Relaxed structures from a DFT study of an adlayer of CH3C on Ni/Si-terminated NiSi(111)

They can include metastable forms and reference structures, such as a clean host or a free molecule. Learned potentials proposed many of the starting structures, and made any amorphous part.

A slab (C12H18Ni42Si48), relaxed in rev-vdW-DF2 with the first 51 atoms held:
120
Lattice="12.2077 0 0 -3.6401 9.4845 0 0 0 25" pbc="T T F"
Si 10.925 0.632 6
Si 5.643 3.794 6
Si 0.36 6.955 6
Ni 10.224 2.833 6.214
Ni 4.942 5.995 6.214
Ni -0.341 9.156 6.214
Si 5.426 0.475 6.349
Si 0.144 3.637 6.349
Si 7.069 6.798 6.349
Si 1.746 1.488 6.425
Si 8.671 4.65 6.425
Si 3.389 7.811 6.425
Ni 3.874 2.291 6.56
Ni -1.409 5.453 6.56
Ni 5.516 8.614 6.56
Si 8.455 1.331 6.774
Si 3.172 4.492 6.774
Si -2.11 7.654 6.774
Ni 6.365 2.25 7.511
Ni 1.083 5.412 7.511
Ni 8.008 8.573 7.511
Ni -0.119 1.743 7.78
Ni 6.806 4.905 7.78
Ni 1.523 8.066 7.78
Si 9.998 2.662 8.517
Si 4.716 5.824 8.517
Si -0.567 8.985 8.517
Ni 2.372 1.702 8.731
Ni 9.297 4.863 8.731
Ni 4.015 8.025 8.731
Si 6.102 0.357 8.942
Si 4.499 2.505 8.866
Si 0.82 3.518 8.942
Si -0.783 5.667 8.866
Si 7.745 6.68 8.942
Si 6.142 8.828 8.866
Ni 8.229 1.16 9.077
Ni 2.947 4.321 9.077
Ni -2.336 7.483 9.077
Si 0.603 0.2 9.291
Si 7.528 3.361 9.291
Si 2.246 6.522 9.291
Ni 10.721 1.119 10.028
Ni 5.438 4.28 10.028
Ni 0.156 7.441 10.028
Ni 4.236 0.612 10.296
Ni -1.046 3.773 10.296
Ni 5.879 6.934 10.296
Si 2.147 1.531 11.033
Si 9.072 4.692 11.033
Si 3.789 7.854 11.033
Ni 6.703 0.568 11.279
Ni 1.421 3.73 11.28
Ni 8.346 6.891 11.28
Si 8.842 1.278 11.42
Si 3.56 4.44 11.42
Si -1.723 7.601 11.42
Ni 0.379 0 11.622
Si 5.146 2.348 11.557
Ni 7.304 3.161 11.622
Si -0.137 5.51 11.557
Ni 2.022 6.323 11.622
Si 6.788 8.671 11.557
Si -0.298 2.229 11.732
Si 6.627 5.39 11.732
Si 1.344 8.552 11.732
Ni 9.795 3.054 12.403
Ni 4.512 6.215 12.403
Ni -0.77 9.377 12.403
Ni 3.302 2.61 12.987
Ni -1.981 5.772 12.988
Ni 4.944 8.933 12.987
Si 6.601 0.258 13.612
Si 1.319 3.419 13.613
Si 8.243 6.581 13.613
Ni 5.743 2.463 13.837
Ni 0.46 5.625 13.836
Ni 7.386 8.786 13.836
Ni -0.43 1.864 13.896
Ni 6.495 5.026 13.896
Ni 1.212 8.187 13.896
Si 0.902 0.102 13.967
Si 7.827 3.264 13.967
Si 2.544 6.425 13.967
Si 9.633 1.252 14.111
Si 4.35 4.413 14.112
Si -0.932 7.574 14.112
Si 3.548 0.722 14.39
Si 10.473 3.884 14.39
Si 5.189 7.045 14.389
C 5.313 0.567 14.955
C 0.03 3.729 14.955
C 6.954 6.891 14.955
C 9.105 2.782 15.263
C 3.822 5.945 15.263
C -1.46 9.106 15.264
C 5.714 0.458 16.419
C 0.429 3.619 16.419
C 7.353 6.781 16.419
H 6.767 0.151 16.541
H 1.482 3.313 16.543
H 8.408 6.483 16.543
C 8.798 2.711 16.746
C 3.515 5.876 16.747
C -1.767 9.037 16.747
H 5.585 1.423 16.936
H 7.877 2.143 16.946
H -0.195 2.874 16.94
H 0.298 4.584 16.937
H 6.734 6.03 16.938
H 7.214 7.745 16.939
H -2.676 8.45 16.95
H 1.449 9.198 16.941
H 2.612 5.282 16.951
H 1.713 0.562 17.164
H 8.661 3.72 17.171
H 3.346 6.885 17.162
H 9.618 2.224 17.3
H 4.349 5.419 17.306
H -0.937 8.572 17.305

A slab (C16H24Ni42Si48), relaxed in rev-vdW-DF2 with the first 51 atoms held:
130
Lattice="12.2077 0 0 -3.6401 9.4845 0 0 0 25" pbc="T T F"
Si 10.925 0.632 6
Si 5.643 3.794 6
Si 0.36 6.955 6
Ni 10.224 2.833 6.214
Ni 4.942 5.995 6.214
Ni -0.341 9.156 6.214
Si 5.426 0.475 6.349
Si 0.144 3.637 6.349
Si 7.069 6.798 6.349
Si 1.746 1.488 6.425
Si 8.671 4.65 6.425
Si 3.389 7.811 6.425
Ni 3.874 2.291 6.56
Ni -1.409 5.453 6.56
Ni 5.516 8.614 6.56
Si 8.455 1.331 6.774
Si 3.172 4.492 6.774
Si -2.11 7.654 6.774
Ni 6.365 2.25 7.511
Ni 1.083 5.412 7.511
Ni 8.008 8.573 7.511
Ni -0.119 1.743 7.78
Ni 6.806 4.905 7.78
Ni 1.523 8.066 7.78
Si 9.998 2.662 8.517
Si 4.716 5.824 8.517
Si -0.567 8.985 8.517
Ni 2.372 1.702 8.731
Ni 9.297 4.863 8.731
Ni 4.015 8.025 8.731
Si 6.102 0.357 8.942
Si 4.499 2.505 8.866
Si 0.82 3.518 8.942
Si -0.783 5.667 8.866
Si 7.745 6.68 8.942
Si 6.142 8.828 8.866
Ni 8.229 1.16 9.077
Ni 2.947 4.321 9.077
Ni -2.336 7.483 9.077
Si 0.603 0.2 9.291
Si 7.528 3.361 9.291
Si 2.246 6.522 9.291
Ni 10.721 1.119 10.028
Ni 5.438 4.28 10.028
Ni 0.156 7.441 10.028
Ni 4.236 0.612 10.296
Ni -1.046 3.773 10.296
Ni 5.879 6.934 10.296
Si 2.147 1.531 11.033
Si 9.072 4.692 11.033
Si 3.789 7.854 11.033
Ni 8.332 6.897 11.282
Si 6.928 8.727 11.347
Si 8.843 1.341 11.383
Ni 1.393 3.717 11.38
Si 3.569 4.436 11.386
Si -0.069 5.543 11.422
Si -1.724 7.633 11.417
Ni 6.697 0.548 11.509
Si 5.252 2.386 11.462
Ni 0.468 0.011 11.642
Ni 2.059 6.329 11.604
Ni 7.368 3.179 11.667
Si -0.326 2.206 11.786
Si 6.66 5.348 11.75
Si 1.289 8.525 11.772
Ni 9.779 3.098 12.541
Ni -0.791 9.41 12.544
Ni 4.442 6.176 12.55
Ni 5.042 8.819 12.647
Ni 3.349 2.53 12.688
Ni -1.951 5.721 12.711
Si 6.295 7.09 13.52
Ni 7.42 9.027 13.547
Ni 0.554 5.477 13.685
Ni 5.983 2.337 13.763
Si 6.917 0.205 13.927
Si 9.502 1.14 13.874
Si 1.516 3.234 13.935
Ni 6.396 4.793 13.948
Si 2.632 6.585 13.93
Si -0.882 7.364 13.904
Ni -0.633 2.007 14
Si 3.971 4.3 14.013
Ni 1.032 8.416 13.975
Si 1.032 0.033 14.12
Si 4.098 1.054 14.224
Si 8.209 3.482 14.294
Si -1.313 4.173 14.303
Si 9.002 6.268 14.674
C 2.257 4.88 14.841
C 7.941 1.647 14.912
C 2.737 8.172 14.928
C 1.061 1.724 15.009
C 7.169 6.429 14.977
C 5.324 3.694 15.085
C -2.219 7.861 15.171
C 9.451 4.548 15.479
C 8.112 1.281 16.395
C 2.25 4.847 16.375
C 6.712 6.738 16.395
C 2.547 8.189 16.441
H 8.405 0.224 16.506
C 0.85 1.784 16.518
H 5.611 6.81 16.46
C 5.422 3.514 16.568
C -1.762 8.081 16.618
H 1.755 7.491 16.748
H 7.123 7.702 16.744
H -1.059 8.928 16.698
H 0.404 2.738 16.838
H 2.5 3.847 16.758
H 1.264 5.126 16.777
H 2.988 5.547 16.797
H 2.243 9.184 16.798
H 0.168 0.985 16.857
H 8.906 1.879 16.861
H 4.824 2.652 16.919
H 6.458 3.361 16.907
H 7.194 1.431 16.979
C 9.516 4.374 16.994
H -1.23 7.192 16.999
H 3.469 7.904 16.982
H 1.801 1.657 17.068
H 5.039 4.407 17.093
H 7.033 5.966 17.113
H 10.074 3.467 17.284
H -2.608 8.276 17.296
H 8.519 4.311 17.46
H 10.034 5.226 17.463

A slab (C16H24Ni42Si48), relaxed in rev-vdW-DF2 with the first 51 atoms held:
130
Lattice="12.2077 0 0 -3.6401 9.4845 0 0 0 25" pbc="T T F"
Si 10.925 0.632 6
Si 5.643 3.794 6
Si 0.36 6.955 6
Ni 10.224 2.833 6.214
Ni 4.942 5.995 6.214
Ni -0.341 9.156 6.214
Si 5.426 0.475 6.349
Si 0.144 3.637 6.349
Si 7.069 6.798 6.349
Si 1.746 1.488 6.425
Si 8.671 4.65 6.425
Si 3.389 7.811 6.425
Ni 3.874 2.291 6.56
Ni -1.409 5.453 6.56
Ni 5.516 8.614 6.56
Si 8.455 1.331 6.774
Si 3.172 4.492 6.774
Si -2.11 7.654 6.774
Ni 6.365 2.25 7.511
Ni 1.083 5.412 7.511
Ni 8.008 8.573 7.511
Ni -0.119 1.743 7.78
Ni 6.806 4.905 7.78
Ni 1.523 8.066 7.78
Si 9.998 2.662 8.517
Si 4.716 5.824 8.517
Si -0.567 8.985 8.517
Ni 2.372 1.702 8.731
Ni 9.297 4.863 8.731
Ni 4.015 8.025 8.731
Si 6.102 0.357 8.942
Si 4.499 2.505 8.866
Si 0.82 3.518 8.942
Si -0.783 5.667 8.866
Si 7.745 6.68 8.942
Si 6.142 8.828 8.866
Ni 8.229 1.16 9.077
Ni 2.947 4.321 9.077
Ni -2.336 7.483 9.077
Si 0.603 0.2 9.291
Si 7.528 3.361 9.291
Si 2.246 6.522 9.291
Ni 10.721 1.119 10.028
Ni 5.438 4.28 10.028
Ni 0.156 7.441 10.028
Ni 4.236 0.612 10.296
Ni -1.046 3.773 10.296
Ni 5.879 6.934 10.296
Si 2.147 1.531 11.033
Si 9.072 4.692 11.033
Si 3.789 7.854 11.033
Ni 1.363 3.738 11.298
Si 6.952 8.718 11.325
Si 8.847 1.308 11.393
Si 3.563 4.488 11.357
Si -0.058 5.559 11.403
Ni 8.329 6.876 11.403
Si -1.703 7.656 11.452
Ni 0.485 0.011 11.637
Ni 6.685 0.53 11.576
Si 5.238 2.378 11.598
Ni 7.385 3.145 11.594
Ni 2.069 6.339 11.619
Si -0.308 2.205 11.768
Si 6.634 5.295 11.777
Si 1.272 8.523 11.807
Ni 9.798 3.086 12.531
Ni 3.213 2.64 12.578
Ni 4.461 6.179 12.59
Ni 5.097 8.773 12.634
Ni -0.788 9.452 12.572
Ni -1.906 5.731 12.717
Si 6.359 7.046 13.529
Ni 7.481 8.989 13.532
Ni 6.32 2.216 13.722
Ni 0.545 5.438 13.656
Si 9.581 1.106 13.855
Si 2.549 6.609 13.93
Si -0.716 7.445 13.927
Si 7.082 0.104 13.991
Ni -0.581 1.99 13.983
Si 1.505 3.209 13.961
Si 3.959 4.266 14.013
Ni 6.322 4.691 13.963
Ni 1.077 8.841 14.042
Si 1.073 0.01 14.136
Si 4.175 1.563 14.265
Si 8.261 3.471 14.311
Si -1.29 4.148 14.29
Si 9.06 6.236 14.673
C 2.243 4.872 14.842
C 8.069 1.581 14.929
C 1.096 1.693 15.038
C 7.21 6.32 14.969
C 2.696 8.172 14.968
C 5.034 3.103 15.072
C -2.148 7.826 15.161
C 9.51 4.519 15.496
C 8.256 1.267 16.424
C 2.205 4.855 16.377
H 5.62 6.588 16.448
C 6.723 6.57 16.391
C 0.838 1.744 16.539
C 2.579 8.155 16.487
H 8.459 0.194 16.577
C 5.363 3.218 16.555
C -1.732 8.046 16.621
H 6.406 3.525 16.73
H -1.046 8.905 16.722
H 9.119 1.808 16.835
H 2.408 3.849 16.771
H 1.224 5.174 16.762
H 2.962 5.53 16.805
H 1.74 7.525 16.817
H 7.085 7.544 16.77
H 0.151 0.941 16.857
H 0.38 2.696 16.852
H 2.392 9.164 16.882
H 7.377 1.527 17.028
C 9.58 4.343 17.01
H -1.194 7.165 17.011
H 3.495 7.774 16.978
H 1.774 1.622 17.115
H 5.212 2.255 17.072
H 4.728 3.962 17.061
H 7.074 5.798 17.094
H 10.188 3.469 17.3
H -2.598 8.223 17.28
H 8.587 4.217 17.472
H 10.042 5.223 17.486

A slab (C16H24Ni42Si48), relaxed in rev-vdW-DF2 with the first 51 atoms held:
130
Lattice="12.2077 0 0 -3.6401 9.4845 0 0 0 25" pbc="T T F"
Si 10.925 0.632 6
Si 5.643 3.794 6
Si 0.36 6.955 6
Ni 10.224 2.833 6.214
Ni 4.942 5.995 6.214
Ni -0.341 9.156 6.214
Si 5.426 0.475 6.349
Si 0.144 3.637 6.349
Si 7.069 6.798 6.349
Si 1.746 1.488 6.425
Si 8.671 4.65 6.425
Si 3.389 7.811 6.425
Ni 3.874 2.291 6.56
Ni -1.409 5.453 6.56
Ni 5.516 8.614 6.56
Si 8.455 1.331 6.774
Si 3.172 4.492 6.774
Si -2.11 7.654 6.774
Ni 6.365 2.25 7.511
Ni 1.083 5.412 7.511
Ni 8.008 8.573 7.511
Ni -0.119 1.743 7.78
Ni 6.806 4.905 7.78
Ni 1.523 8.066 7.78
Si 9.998 2.662 8.517
Si 4.716 5.824 8.517
Si -0.567 8.985 8.517
Ni 2.372 1.702 8.731
Ni 9.297 4.863 8.731
Ni 4.015 8.025 8.731
Si 6.102 0.357 8.942
Si 4.499 2.505 8.866
Si 0.82 3.518 8.942
Si -0.783 5.667 8.866
Si 7.745 6.68 8.942
Si 6.142 8.828 8.866
Ni 8.229 1.16 9.077
Ni 2.947 4.321 9.077
Ni -2.336 7.483 9.077
Si 0.603 0.2 9.291
Si 7.528 3.361 9.291
Si 2.246 6.522 9.291
Ni 10.721 1.119 10.028
Ni 5.438 4.28 10.028
Ni 0.156 7.441 10.028
Ni 4.236 0.612 10.296
Ni -1.046 3.773 10.296
Ni 5.879 6.934 10.296
Si 2.147 1.531 11.033
Si 9.072 4.692 11.033
Si 3.789 7.854 11.033
Ni 8.341 6.891 11.325
Si 6.906 8.709 11.304
Si 8.835 1.344 11.388
Ni 1.392 3.739 11.386
Si 3.569 4.419 11.394
Si -0.041 5.553 11.402
Si -1.713 7.61 11.446
Si 5.2 2.388 11.475
Ni 6.683 0.56 11.571
Ni 2.088 6.35 11.567
Ni -3.184 9.463 11.593
Ni 7.371 3.171 11.68
Si 6.668 5.329 11.734
Si -0.283 2.202 11.777
Si 1.275 8.522 11.773
Ni 4.469 6.175 12.501
Ni 9.862 3.065 12.554
Ni 5.031 8.768 12.64
Ni -0.82 9.419 12.588
Ni -1.884 5.65 12.733
Ni 3.273 2.56 12.779
Si 6.274 6.969 13.542
Ni 7.4 8.811 13.466
Ni 0.648 5.66 13.612
Ni 5.944 2.35 13.691
Si 9.612 1.05 13.794
Ni -0.45 1.61 13.938
Si 1.593 3.571 13.932
Ni 6.504 4.699 13.947
Si 2.774 6.762 13.923
Si -0.878 7.338 13.928
Si 6.991 0.345 13.98
Si 4.037 4.369 13.998
Ni 1.04 8.367 13.97
Si -2.699 9.311 14.02
Si 4.179 1.028 14.158
Si 8.334 3.403 14.322
Si -1.165 4.072 14.387
Si 9.028 6.189 14.675
C 2.437 5.147 14.831
C 2.807 8.323 14.927
C 8.181 1.586 14.956
C 7.193 6.355 14.998
C 0.259 2.999 15.081
C 5.363 3.647 15.05
C -2.225 7.785 15.17
C 9.541 4.486 15.479
C 8.445 1.194 16.416
C 2.386 5.079 16.36
C 6.717 6.664 16.41
C 2.59 8.358 16.437
H 8.643 0.113 16.501
C 0.379 2.56 16.532
C 5.392 3.395 16.526
H 5.615 6.741 16.463
C -1.86 8.188 16.6
H -1.161 9.045 16.612
H 1.323 2.011 16.698
H 2.547 4.055 16.729
H 1.413 5.421 16.744
H 1.77 7.69 16.74
H 9.334 1.711 16.804
H -0.441 1.879 16.816
H 4.634 2.645 16.827
H 3.164 5.712 16.815
H 7.127 7.626 16.766
H 2.312 9.37 16.774
H 6.371 3.028 16.87
C 9.495 4.376 17.008
H 3.488 8.051 17.004
H 7.606 1.43 17.087
H 5.17 4.32 17.088
H 7.025 5.891 17.132
H -1.36 7.361 17.131
H 0.355 3.408 17.238
H -2.749 8.475 17.185
H 10.06 3.513 17.389
H 8.464 4.281 17.387
H 9.929 5.273 17.481

A slab (C16H24Ni42Si48), relaxed in rev-vdW-DF2 with the first 51 atoms held:
130
Lattice="12.2077 0 0 -3.6401 9.4845 0 0 0 25" pbc="T T F"
Si 10.925 0.632 6
Si 5.643 3.794 6
Si 0.36 6.955 6
Ni 10.224 2.833 6.214
Ni 4.942 5.995 6.214
Ni -0.341 9.156 6.214
Si 5.426 0.475 6.349
Si 0.144 3.637 6.349
Si 7.069 6.798 6.349
Si 1.746 1.488 6.425
Si 8.671 4.65 6.425
Si 3.389 7.811 6.425
Ni 3.874 2.291 6.56
Ni -1.409 5.453 6.56
Ni 5.516 8.614 6.56
Si 8.455 1.331 6.774
Si 3.172 4.492 6.774
Si -2.11 7.654 6.774
Ni 6.365 2.25 7.511
Ni 1.083 5.412 7.511
Ni 8.008 8.573 7.511
Ni -0.119 1.743 7.78
Ni 6.806 4.905 7.78
Ni 1.523 8.066 7.78
Si 9.998 2.662 8.517
Si 4.716 5.824 8.517
Si -0.567 8.985 8.517
Ni 2.372 1.702 8.731
Ni 9.297 4.863 8.731
Ni 4.015 8.025 8.731
Si 6.102 0.357 8.942
Si 4.499 2.505 8.866
Si 0.82 3.518 8.942
Si -0.783 5.667 8.866
Si 7.745 6.68 8.942
Si 6.142 8.828 8.866
Ni 8.229 1.16 9.077
Ni 2.947 4.321 9.077
Ni -2.336 7.483 9.077
Si 0.603 0.2 9.291
Si 7.528 3.361 9.291
Si 2.246 6.522 9.291
Ni 10.721 1.119 10.028
Ni 5.438 4.28 10.028
Ni 0.156 7.441 10.028
Ni 4.236 0.612 10.296
Ni -1.046 3.773 10.296
Ni 5.879 6.934 10.296
Si 2.147 1.531 11.033
Si 9.072 4.692 11.033
Si 3.789 7.854 11.033
Si -1.712 7.686 11.348
Si 8.851 1.278 11.435
Ni 1.407 3.694 11.399
Si 3.58 4.487 11.413
Si -0.007 5.529 11.403
Ni 8.348 6.88 11.36
Si 6.896 8.703 11.444
Ni 6.678 0.55 11.475
Si 5.213 2.392 11.471
Ni 2.063 6.356 11.621
Ni 0.409 0.036 11.651
Ni 7.332 3.172 11.653
Si -0.382 2.229 11.85
Si 6.588 5.371 11.814
Si 1.282 8.54 11.797
Ni 9.747 3.095 12.412
Ni -0.826 9.457 12.518
Ni -1.89 5.711 12.56
Ni 4.422 6.229 12.645
Ni 3.32 2.582 12.74
Ni 5.022 8.797 12.65
Ni 5.816 2.541 13.818
Ni 0.355 5.559 13.787
Si -1.131 7.423 13.838
Ni 7.584 8.611 13.771
Si 6.882 0.216 13.949
Si 0.989 0.269 13.935
Si 1.335 3.377 13.86
Si 8.499 6.399 13.915
Ni 11.296 1.97 14.034
Si 8.073 3.255 13.989
Si 3.857 4.39 14.042
Ni 6.402 5.015 14.029
Si 2.497 6.651 13.953
Ni 0.85 8.348 13.991
Si 4.169 1.017 14.134
Si 10.569 4.198 14.278
Si 5.743 7.223 14.264
Si 9.481 0.597 14.438
C 2.112 4.956 14.832
C -2.731 7.975 14.79
C 0.889 1.862 14.905
C 2.581 8.234 14.95
C 7.851 1.601 14.961
C 8.8 4.771 15.034
C 5.231 3.981 15.164
C 6.087 8.537 15.482
C -2.454 7.975 16.302
C 0.829 1.87 16.425
C 2.057 4.941 16.366
C 7.782 1.543 16.493
C 8.551 4.891 16.542
C 2.357 8.28 16.457
H -1.689 8.731 16.549
H -2.049 7.007 16.632
C 5.171 3.825 16.654
H 1.048 5.193 16.726
H 7.839 0.506 16.841
H 0.226 1.03 16.801
H 0.368 2.792 16.81
H 2.325 3.959 16.777
H 2.752 5.675 16.8
H 7.805 5.665 16.776
H 1.548 7.601 16.764
H 2.061 9.287 16.788
H 1.835 1.776 16.879
H 6.857 1.969 16.896
H 8.638 2.07 16.945
H 8.866 8.189 16.906
C 6.419 8.423 16.943
H 4.556 2.955 16.958
H 8.187 3.957 16.982
H 3.265 7.989 17.018
H 6.154 3.716 17.127
H 4.707 4.718 17.109
H 9.481 5.149 17.073
H 6.953 7.493 17.197
H 7.005 9.277 17.321
H 5.482 8.406 17.531

A slab (C20H30Ni42Si48), relaxed in rev-vdW-DF2 with the first 51 atoms held:
140
Lattice="12.2077 0 0 -3.6401 9.4845 0 0 0 25" pbc="T T F"
Si 10.925 0.632 6
Si 5.643 3.794 6
Si 0.36 6.955 6
Ni 10.224 2.833 6.214
Ni 4.942 5.995 6.214
Ni -0.341 9.156 6.214
Si 5.426 0.475 6.349
Si 0.144 3.637 6.349
Si 7.069 6.798 6.349
Si 1.746 1.488 6.425
Si 8.671 4.65 6.425
Si 3.389 7.811 6.425
Ni 3.874 2.291 6.56
Ni -1.409 5.453 6.56
Ni 5.516 8.614 6.56
Si 8.455 1.331 6.774
Si 3.172 4.492 6.774
Si -2.11 7.654 6.774
Ni 6.365 2.25 7.511
Ni 1.083 5.412 7.511
Ni 8.008 8.573 7.511
Ni -0.119 1.743 7.78
Ni 6.806 4.905 7.78
Ni 1.523 8.066 7.78
Si 9.998 2.662 8.517
Si 4.716 5.824 8.517
Si -0.567 8.985 8.517
Ni 2.372 1.702 8.731
Ni 9.297 4.863 8.731
Ni 4.015 8.025 8.731
Si 6.102 0.357 8.942
Si 4.499 2.505 8.866
Si 0.82 3.518 8.942
Si -0.783 5.667 8.866
Si 7.745 6.68 8.942
Si 6.142 8.828 8.866
Ni 8.229 1.16 9.077
Ni 2.947 4.321 9.077
Ni -2.336 7.483 9.077
Si 0.603 0.2 9.291
Si 7.528 3.361 9.291
Si 2.246 6.522 9.291
Ni 10.721 1.119 10.028
Ni 5.438 4.28 10.028
Ni 0.156 7.441 10.028
Ni 4.236 0.612 10.296
Ni -1.046 3.773 10.296
Ni 5.879 6.934 10.296
Si 2.147 1.531 11.033
Si 9.072 4.692 11.033
Si 3.789 7.854 11.033
Si 3.507 4.458 11.345
Si 8.855 1.333 11.398
Si 5.32 2.353 11.374
Si -0.054 5.533 11.395
Ni 8.312 6.879 11.413
Si -1.733 7.677 11.363
Si 6.935 8.716 11.382
Ni 6.694 0.537 11.623
Ni 0.454 0.003 11.747
Ni 7.388 3.182 11.685
Ni 1.354 3.697 11.709
Ni 2.061 6.323 11.654
Si 6.623 5.369 11.796
Si 1.328 8.514 11.822
Si -0.344 2.158 11.871
Ni 4.521 6.18 12.403
Ni -0.712 9.375 12.437
Ni 3.44 2.494 12.524
Ni 9.815 3.076 12.491
Ni -1.957 5.779 12.585
Ni 5.068 8.862 12.575
Ni 5.826 2.394 13.647
Ni 0.477 5.65 13.629
Ni 7.337 8.4 13.65
Si 4.456 4.186 13.701
Si -0.887 7.453 13.785
Si 9.8 0.993 13.921
Ni 6.485 4.969 14.029
Si 2.689 6.285 14.048
Ni -0.602 2.366 14.147
Si 8.072 3.227 14.11
Ni 1.212 8.2 14.093
Si 0.881 0.111 14.249
Si 6.965 0.187 14.225
Si 3.709 1.036 14.214
Si 5.242 7.311 14.206
Si 1.712 3.359 14.274
Si -1.562 4.383 14.274
Si 8.654 6.483 14.375
C 3.082 4.588 14.922
C 11.35 0.516 14.95
C 5.301 0.68 15.042
C 8.261 1.455 14.957
C 6.833 6.8 15.029
C -2.266 7.83 15.035
C 2.085 1.512 15.067
C 0.119 4.076 15.082
C 3.578 7.786 15.062
C 9.026 4.688 15.202
C 11.175 0.312 16.449
C 3.614 4.456 16.353
C 8.35 1.554 16.482
H 3.984 3.434 16.522
C 0.244 4.526 16.548
H 4.487 5.107 16.517
C -1.697 7.689 16.457
C 5.255 0.907 16.563
C 1.875 1.565 16.59
H 0.841 5.448 16.622
H -1.359 6.658 16.639
C 6.732 6.816 16.567
C 3.232 7.681 16.556
H -0.799 8.316 16.596
C 8.873 4.608 16.726
H 2.148 7.79 16.727
H 6.579 9.326 16.701
H 0.858 1.889 16.83
H 5.226 1.985 16.793
H 9.279 2.039 16.8
H 7.518 2.14 16.897
H 6.495 5.808 16.939
H 5.928 7.476 16.927
H 8.327 9.174 16.883
H 4.352 0.458 17.007
H 8.333 0.57 16.969
H 11.202 1.277 16.982
H 7.857 4.313 17.029
H -0.737 4.752 16.991
H 3.52 6.71 16.969
H 6.109 0.499 17.107
H 2.016 0.587 17.067
H 2.563 2.262 17.085
H 2.867 4.672 17.131
H 7.657 7.131 17.069
H 0.718 3.778 17.198
H 9.561 3.87 17.16
H 9.088 5.567 17.216
H 3.74 8.439 17.167
H -2.413 7.943 17.257

A slab (C20H30Ni42Si48), relaxed in rev-vdW-DF2 with the first 51 atoms held:
140
Lattice="12.2077 0 0 -3.6401 9.4845 0 0 0 25" pbc="T T F"
Si 10.925 0.632 6
Si 5.643 3.794 6
Si 0.36 6.955 6
Ni 10.224 2.833 6.214
Ni 4.942 5.995 6.214
Ni -0.341 9.156 6.214
Si 5.426 0.475 6.349
Si 0.144 3.637 6.349
Si 7.069 6.798 6.349
Si 1.746 1.488 6.425
Si 8.671 4.65 6.425
Si 3.389 7.811 6.425
Ni 3.874 2.291 6.56
Ni -1.409 5.453 6.56
Ni 5.516 8.614 6.56
Si 8.455 1.331 6.774
Si 3.172 4.492 6.774
Si -2.11 7.654 6.774
Ni 6.365 2.25 7.511
Ni 1.083 5.412 7.511
Ni 8.008 8.573 7.511
Ni -0.119 1.743 7.78
Ni 6.806 4.905 7.78
Ni 1.523 8.066 7.78
Si 9.998 2.662 8.517
Si 4.716 5.824 8.517
Si -0.567 8.985 8.517
Ni 2.372 1.702 8.731
Ni 9.297 4.863 8.731
Ni 4.015 8.025 8.731
Si 6.102 0.357 8.942
Si 4.499 2.505 8.866
Si 0.82 3.518 8.942
Si -0.783 5.667 8.866
Si 7.745 6.68 8.942
Si 6.142 8.828 8.866
Ni 8.229 1.16 9.077
Ni 2.947 4.321 9.077
Ni -2.336 7.483 9.077
Si 0.603 0.2 9.291
Si 7.528 3.361 9.291
Si 2.246 6.522 9.291
Ni 10.721 1.119 10.028
Ni 5.438 4.28 10.028
Ni 0.156 7.441 10.028
Ni 4.236 0.612 10.296
Ni -1.046 3.773 10.296
Ni 5.879 6.934 10.296
Si 2.147 1.531 11.033
Si 9.072 4.692 11.033
Si 3.789 7.854 11.033
Ni 8.356 6.876 11.232
Ni 6.688 0.549 11.322
Si 8.831 1.348 11.328
Ni 1.393 3.716 11.289
Si 3.538 4.459 11.394
Si -0.031 5.542 11.435
Si -1.73 7.681 11.402
Si 5.284 2.356 11.497
Si 6.932 8.69 11.515
Ni 0.436 0.027 11.636
Ni 7.363 3.199 11.645
Si 6.643 5.398 11.746
Ni 2.088 6.348 11.667
Si -0.312 2.207 11.841
Si 1.303 8.541 11.782
Ni 9.8 3.11 12.493
Ni 4.527 6.197 12.473
Ni 3.342 2.522 12.636
Ni -1.957 5.758 12.633
Ni 4.981 8.886 12.605
Ni -0.813 9.408 12.584
Ni 0.564 5.557 13.671
Si 9.419 1.205 13.752
Si 4.498 4.139 13.765
Si -0.804 7.354 13.811
Ni 6.076 2.328 13.931
Ni 6.455 5.117 13.931
Ni 1.257 8.126 13.977
Ni 7.205 8.964 14
Ni -0.724 1.91 14.13
Si 8.118 3.531 14.18
Si -1.394 4.217 14.238
Si 2.814 6.303 14.246
Si 5.483 7.329 14.214
Si 3.852 1.044 14.273
Si 3.467 9.399 14.299
Si 2.011 3.142 14.499
Si 8.954 6.408 14.508
Si 1.298 0.063 14.629
C 7.988 1.673 14.909
C 7.192 6.983 14.932
C 5.433 0.467 14.981
C 0.24 3.649 14.953
C 3.198 4.559 15.093
C -1.994 7.731 15.22
C 11.816 0.465 15.31
C 9.319 4.65 15.344
C 3.926 7.704 15.266
C 2.445 1.454 15.442
C 8.283 1.658 16.414
C 5.408 0.588 16.518
C 0.275 3.979 16.467
C 3.868 4.464 16.468
H 4.779 5.083 16.518
C 7.079 6.923 16.478
H 9.256 2.122 16.61
H 4.218 3.435 16.642
C -1.388 7.564 16.617
H -0.239 4.924 16.691
H -0.468 8.159 16.727
C 11.47 0.447 16.774
H 8.353 0.639 16.816
H 5.192 1.624 16.824
H 1.299 4.094 16.849
H 6.82 5.909 16.817
H -1.083 6.523 16.797
C 3.709 7.588 16.779
C 9.195 4.562 16.874
H 6.297 7.594 16.859
H 10.454 0.069 16.951
H 6.341 0.305 17.001
C 2.355 1.459 16.976
H 7.527 2.202 17
H 8.014 7.209 16.982
H 2.635 7.52 17.025
H 0.985 9.433 16.95
H -0.21 3.201 17.08
H 11.485 1.467 17.199
H 8.168 4.321 17.186
H 4.192 6.706 17.205
H 1.36 1.765 17.312
H 9.852 3.8 17.314
H 3.211 4.744 17.309
H 4.116 8.446 17.336
H 2.546 0.472 17.417
H 3.069 2.152 17.44
H 9.453 5.512 17.358
H -2.075 7.849 17.432
H 8.521 9.325 17.381
